Relaxed structures from a DFT study of the aqueous oxidation of the In-Sb bond of In(OH)2(H2O)-SbH2 (a cluster model of InSb) by Br2; 3 further explicit waters

They can include metastable forms and fragments. Learned potentials proposed many of the starting structures.

The reactants' complex (2 Br, 12 H, 1 In, 6 O and 1 Sb atoms, singlet), relaxed in B3LYP-D4 in a continuum of water:
22
pbc="F F F"
O 0.619 -0.743 1.544
In 1.305 -0.746 -0.436
O 0.255 1.107 -1.116
O -1.711 0.283 2.215
Sb 0.866 -2.822 -2.255
Br -2.337 -2.441 -0.985
Br -4.516 -2.077 0.295
O 2.289 2.772 -0.459
O 3.133 0.256 -0.193
O -2.157 1.562 -0.107
H 0.646 -1.648 1.893
H 0.827 1.879 -0.869
H -0.663 1.274 -0.747
H -1.545 0.898 2.945
H 0.967 -3.982 -0.994
H -0.954 -2.744 -2.112
H 2.737 1.888 -0.314
H 2.251 3.187 0.416
H -0.812 -0.108 1.985
H 3.754 -0.001 -0.891
H -2.088 1.1 0.773
H -2.867 1.107 -0.585

The products' complex (2 Br, 12 H, 1 In, 6 O and 1 Sb atoms, singlet), relaxed in B3LYP-D4 in a continuum of water:
22
pbc="F F F"
O -1.495 -0.026 -0.179
In -0.107 -1.137 -1.385
O 1.86 -0.461 -1.534
O 0.605 -1.923 0.705
Sb -3.006 -0.587 1.12
Br -0.875 -3.535 -1.901
Br -0.9 0.112 -3.568
O 1.221 0.27 2.118
O -0.773 2.52 -0.092
O 1.824 1.752 -0.108
H -1.288 0.955 -0.14
H 2.435 -1.05 -1.019
H -0.118 -2.371 1.172
H 0.828 -1.129 1.273
H -2.099 -1.915 1.733
H -3.711 -1.605 -0.073
H 1.475 0.897 1.396
H 0.41 0.642 2.499
H -1.017 2.984 -0.907
H 0.204 2.369 -0.159
H 2.617 2.292 -0.24
H 1.91 0.948 -0.711
